Relaxed structures from a DFT study of the aqueous cleavage of the Si-N bond of Si(NH2)3-N(CH3)SiH3 (a cluster model of SiCN) by acid hydrolysis with H3O⁺; 3 further explicit waters

They can include metastable forms and fragments. Learned potentials proposed many of the starting structures.

The reactants' complex (1 C, 21 H, 4 N, 4 O and 2 Si atoms, charge +1, singlet), relaxed in B3LYP-D4 in a continuum of water:
32
pbc="F F F"
C -1.458 -2.639 -1.602
N -1.313 -1.162 -1.604
Si -1.478 -0.414 -3.165
Si -1.045 -0.379 -0.114
N -0.899 1.325 -0.121
N -2.152 -0.884 1.054
N 0.658 -0.863 0.383
O 2.462 0.659 -1.166
O -0.602 2.175 2.598
O 1.486 0.466 2.791
O 3.432 1.612 1.21
H -0.882 -3.09 -2.426
H -2.514 -2.942 -1.711
H -1.079 -3.076 -0.666
H -2.804 -0.735 -3.757
H -1.334 1.051 -3.027
H -0.44 -0.941 -4.091
H 2.77 1.242 1.844
H -0.093 1.736 -0.594
H -2.731 -1.711 0.933
H -2.098 -0.591 2.027
H 1.367 -0.437 -0.262
H 0.918 -0.538 1.339
H 3.178 0.209 -1.639
H 2.888 1.056 -0.365
H -1.735 1.858 -0.366
H -0.356 3.112 2.616
H -0.725 1.956 1.639
H 0.798 -1.88 0.359
H 0.743 1.119 2.872
H 3.382 2.573 1.324
H 1.658 0.132 3.684

The products' complex (1 C, 21 H, 4 N, 4 O and 2 Si atoms, charge +1, singlet), relaxed in B3LYP-D4 in a continuum of water:
32
pbc="F F F"
C -2.464 0.828 -1.764
N -1.307 1.545 -1.217
Si -1.445 3.179 -0.66
Si 0.999 -1.092 1.093
N 0.172 -2.787 1.702
N 1.674 0.661 0.502
N -0.789 -0.319 1.042
O 1.029 0.161 -2.657
O 2.587 -1.771 1.172
O 0.718 -1.54 -0.578
O 1.078 -0.564 2.738
H -2.745 1.166 -2.779
H -3.338 0.969 -1.108
H -2.255 -0.252 -1.811
H -2.453 3.218 0.43
H -1.878 4.157 -1.7
H -0.114 3.589 -0.15
H -0.299 -3.314 0.96
H 0.899 -3.4 2.082
H 2.675 0.715 0.71
H 1.573 0.836 -0.504
H -0.915 0.388 0.282
H -1.514 -1.022 0.871
H -0.459 1.343 -1.754
H 1.24 1.45 0.991
H 1.946 0.097 -2.96
H 0.94 -0.527 -1.947
H 2.964 -2.045 0.326
H -1.03 0.143 1.923
H 1.092 -2.394 -0.839
H -0.511 -2.652 2.454
H 1.928 -0.766 3.15

An intermediate (1 C, 21 H, 4 N, 4 O and 2 Si atoms, charge +1, singlet), relaxed in B3LYP-D4 in a continuum of water:
32
pbc="F F F"
C -2.515 -1.751 0.94
N -1.961 -0.574 0.243
Si -3.119 0.56 -0.353
Si -0.261 -0.23 0.401
N 0.888 -1.526 0.521
N -0.347 -0.192 2.395
N 0.034 -0.217 -1.565
O 3.465 -0.319 0.467
O 1.171 2.791 -1.581
O 2.881 0.713 -1.986
O 0.157 1.366 0.516
H -3.361 -2.175 0.374
H -2.879 -1.514 1.957
H -1.758 -2.545 1.031
H -2.426 1.556 -1.205
H -4.155 -0.149 -1.15
H -3.834 1.29 0.733
H 0.912 -2.099 1.363
H 1.055 -2.122 -0.288
H -1.025 0.512 2.702
H -0.624 -1.074 2.836
H -0.522 0.501 -2.038
H 1.014 -0.041 -1.835
H 3.52 0.353 1.163
H 0.553 0.072 2.808
H 2.567 -0.731 0.575
H 0.472 1.879 -0.267
H 1.907 2.166 -1.792
H -0.242 -1.109 -1.985
H 3.619 0.636 -2.608
H 3.213 0.375 -1.115
H 1.601 3.596 -1.256

An intermediate (1 C, 21 H, 4 N, 4 O and 2 Si atoms, charge +1, singlet), relaxed in B3LYP-D4 in a continuum of water:
32
pbc="F F F"
C 1.03 0.236 -2.376
N 1.142 0.773 -1.006
Si 2.727 1.213 -0.483
Si -0.189 0.558 0.098
N -1.803 0.599 -0.56
N -0.342 2.502 0.502
N 0.169 0.274 1.747
O -0.224 -1.336 -0.212
O -2.068 -2.634 1.145
O 2.09 -2.612 0.01
O -3.504 -0.343 1.476
H -0.015 0.257 -2.718
H 1.386 -0.807 -2.454
H 1.618 0.845 -3.081
H 3.419 1.943 -1.577
H 2.64 2.078 0.718
H 3.587 0.042 -0.136
H -2.18 1.49 -0.879
H -2.039 -0.118 -1.244
H -0.448 3.051 -0.356
H 0.485 2.876 0.978
H 0.314 -0.654 2.13
H 0.247 0.998 2.455
H 0.658 -1.805 -0.144
H -1.144 2.726 1.1
H -0.896 -1.871 0.317
H -2.674 -1.88 1.363
H -1.745 -2.959 2
H 2.836 -1.993 0.07
H 2.287 -3.158 -0.768
H -2.959 0.077 0.754
H -4.409 -0.371 1.13

An intermediate (1 C, 21 H, 4 N, 4 O and 2 Si atoms, charge +1, singlet), relaxed in B3LYP-D4 in a continuum of water:
32
pbc="F F F"
C -0.712 0.538 2.618
N -0.619 -0.12 1.283
Si -2.184 -0.793 0.653
Si 0.257 0.817 -0.281
N 1.911 0.448 0.545
N -0.44 2.306 0.156
N 1.251 1.733 -1.733
O -1.313 0.105 -3.608
O 1.442 -2.271 1.229
O 0.704 -2.779 -1.316
O -0.25 -0.348 -1.24
H -1.494 1.309 2.614
H 0.245 1.011 2.875
H -0.963 -0.202 3.392
H -3.023 -0.97 1.867
H -1.976 -2.113 0.035
H -2.851 0.185 -0.225
H 2.735 0.63 -0.039
H 1.965 -0.554 0.831
H -0.018 -0.949 1.413
H -1.122 2.433 0.896
H 0.587 2.082 -2.432
H 1.863 1.083 -2.237
H -0.921 -0.052 -2.697
H -0.319 3.157 -0.384
H 2.045 1.004 1.399
H 1.238 -2.642 0.33
H 0.306 -1.85 -1.316
H 1.83 2.534 -1.455
H -0.051 -3.38 -1.396
H -2.156 0.551 -3.44
H 2.035 -2.9 1.665

An intermediate (1 C, 21 H, 4 N, 4 O and 2 Si atoms, charge +1, singlet), relaxed in B3LYP-D4 in a continuum of water:
32
pbc="F F F"
C -1.439 0.63 -1.282
N -0.082 0.666 -0.714
Si 1.189 0.801 -1.863
Si 0.182 0.889 1.009
N -1.173 2.454 1
N 1.341 2.05 1.53
N -0.959 0.011 2.015
O -1.874 -2.262 0.715
O 1.281 -3.066 -2.137
O 0.666 -2.677 0.391
O 1.362 -0.468 1.208
H -1.487 -0.065 -2.138
H -2.167 0.268 -0.542
H -1.787 1.617 -1.641
H 1.162 2.088 -2.617
H 2.505 0.681 -1.195
H 1.069 -0.27 -2.897
H -0.917 3.155 0.299
H -1.203 2.937 1.903
H 1.191 3.053 1.559
H 2.287 1.799 1.796
H -0.526 -0.576 2.729
H -1.729 0.519 2.445
H -1.673 -1.374 1.141
H 0.919 -2.806 -0.577
H -2.335 -2.052 -0.112
H 2.203 -3.342 -2.265
H 1.201 -2.233 -2.632
H 1.012 -1.691 0.73
H -0.349 -2.63 0.441
H -2.136 2.179 0.791
H 2.266 -0.285 0.913

An intermediate (1 C, 21 H, 4 N, 4 O and 2 Si atoms, charge +1, singlet), relaxed in B3LYP-D4 in a continuum of water:
32
pbc="F F F"
C 0.359 -0.143 2.443
N 0.026 0.914 1.484
Si 0.104 2.548 2.02
Si -0.243 0.59 -0.268
N -0.842 -1.261 0.107
N 1.616 -0.025 -0.488
N -2.178 1.053 -0.121
O 0.206 2.214 -0.652
O 1.486 -3.021 -0.699
O 0.354 -2.188 -3.039
O -0.535 0.124 -1.949
H -0.524 -0.721 2.777
H 0.82 0.27 3.353
H 1.085 -0.867 2.033
H -1.045 3.388 1.586
H 0.047 2.513 3.513
H 1.352 3.3 1.696
H -1.389 -1.347 0.968
H -0.079 -1.945 0.18
H 1.75 -1.048 -0.504
H 2.215 0.348 0.253
H -2.741 0.672 -0.888
H -2.598 0.732 0.757
H 1.136 -2.859 -1.611
H 1.989 0.326 -1.374
H -1.439 -1.592 -0.655
H 2.34 -3.463 -0.816
H -0.016 -1.341 -2.668
H -2.31 2.068 -0.141
H -0.415 -2.693 -3.341
H -0.269 2.652 -1.371
H -0.263 0.8 -2.585

An intermediate (1 C, 21 H, 4 N, 4 O and 2 Si atoms, charge +1, singlet), relaxed in B3LYP-D4 in a continuum of water:
32
pbc="F F F"
C 1.622 1.456 -0.495
N 1.05 0.084 -0.337
Si 2.048 -1.117 -1.253
Si -0.874 -0.119 -0.665
N -1.269 1.093 0.817
N -0.869 -1.535 0.658
N -2.837 -0.349 -0.812
O 0.75 1.547 2.896
O -0.985 1.223 -1.723
O 1.244 -0.874 2.208
O -0.601 -1.336 -1.853
H 2.635 1.487 -0.068
H 1.671 1.733 -1.556
H 1.003 2.193 0.027
H 1.976 -0.847 -2.7
H 3.437 -0.857 -0.795
H 1.676 -2.489 -0.867
H -1.548 2.006 0.445
H -2.048 0.781 1.407
H -0.054 -1.452 1.336
H -0.795 -2.449 0.203
H -3.352 -0.601 0.039
H -3.041 -1.084 -1.496
H 1.217 -0.199 0.678
H -1.713 -1.576 1.238
H 1.053 0.592 2.694
H 2.068 -1.345 2.395
H -0.443 1.185 -2.522
H -3.27 0.507 -1.171
H 1.455 2.115 2.554
H -0.494 1.281 1.486
H -0.714 -1.055 -2.771

An intermediate (1 C, 21 H, 4 N, 4 O and 2 Si atoms, charge +1, singlet), relaxed in B3LYP-D4 in a continuum of water:
32
pbc="F F F"
C 1.697 1.859 -1.664
N 1.564 0.468 -1.137
Si 2.201 -0.734 -2.331
Si -0.323 -0.01 -0.462
N -0.239 1.25 0.843
N 0.588 -1.231 0.816
N -2.076 -0.594 0.233
O -1.406 0.775 3.274
O -1.1 0.943 -1.667
O -1.358 -1.916 2.959
O -0.291 -1.392 -1.516
H 2.756 2.115 -1.814
H 1.167 1.945 -2.621
H 1.257 2.569 -0.953
H 1.381 -0.713 -3.554
H 3.558 -0.234 -2.679
H 2.35 -2.056 -1.697
H 0.702 1.448 1.19
H -0.626 2.155 0.575
H -0.064 -1.613 1.518
H 1.336 -0.788 1.358
H -2.039 -1.187 1.072
H -2.592 -1.117 -0.479
H 2.18 0.427 -0.316
H 1.003 -2.04 0.346
H -1.475 -0.961 3.201
H -2.187 -2.356 3.2
H -1.21 1.882 -1.473
H -2.653 0.214 0.481
H -2.285 1.182 3.263
H -1.013 0.961 2.357
H -0.805 -1.25 -2.323
